La2Sc2Ge2N (I4/mmm)

The starting structure is a guess, made by putting other elements into another crystal's structure, and relaxing or resizing it with learned potentials.

Our DFT code relaxed the cell in r2SCAN, with our DFT code's soft PAW datasets, plane waves to 500 eV, Gaussian smearing of 0.1 eV. A copy was also relaxed with the hybrid HSE06 (our DFT code).

Computing times, on virtual CPUs of a shared AMD EPYC server
Method | k-points | One run
r2SCAN (our DFT code) | 9×9×9 | 60 s on 1 CPU
rSCAN (VASP) | 9×9×9 | not given
MS-PBEl (VASP) | 9×9×9 | not given
HSE06 (our DFT code) | 7×7×7 | 45 s on 6 CPUs
One run is the wall time to compute the 7-atom cell from scratch, at fixed geometry with those k-points, plus any analysis of its bands, orbitals and charges, which differs between methods.

The resistivity is only the part that phonons cause in a perfect, ordered crystal, by the Boltzmann equation with harmonic phonons and no thermal expansion. In tests, half of 74 compounds measured 1.1 to 2 times r2SCAN's value, or 1.2 to 2.1 times PBEsol's, in part from their defects. A quarter measured more, carbides often several times as much, and a few about a third less than was computed. With a mean free path under about 3 nm a real metal's resistivity begins to saturate. That is left out, and may be why PBEsol puts titanium's and vanadium's about 25% high. Vanadium's is 60% high in r2SCAN, which makes its coupling too strong. The mean over directions is the inverse of the mean conductivity, and is near a polycrystal's value. HSE06 tends to make a metal's bands too wide and its moments too large, so a GGA is often nearer to measurement.

Tetragonal, I4/mmm (No. 139), with a = 4.401 Å, c = 16.007 Å
N 2a (0, 0, 0)
Sc 4c (0, 1/2, 0)
Ge 4e (0, 0, 0.3755)
La 4e (0, 0, 0.1670)

Method | Formation energy (eV/atom) | Volume per atom (Å³) | Resistivity from phonons at 300 K (mean over directions), in μΩ cm | Bulk modulus (GPa)
r2SCAN | −1.336 | 22.15 | 172 | n/a
HSE06 | −1.314 | 22.06 | n/a | 86

It has no band gap in r2SCAN, and the states at the Fermi level are mainly La d and Sc d. It has none in HSE06 either. PBEsol in our DFT code disagrees on the resistivity from phonons at 300 K (mean over directions), giving 107 μΩ cm. The machine-learned potential PET-MAD-S 1.6 disagrees on the bulk modulus, giving 63 GPa. PBEsol in the program GPAW has no result, as it didn't converge within the allowed steps.

At 0 K, r2SCAN finds no imaginary vibration in a supercell of 189 atoms.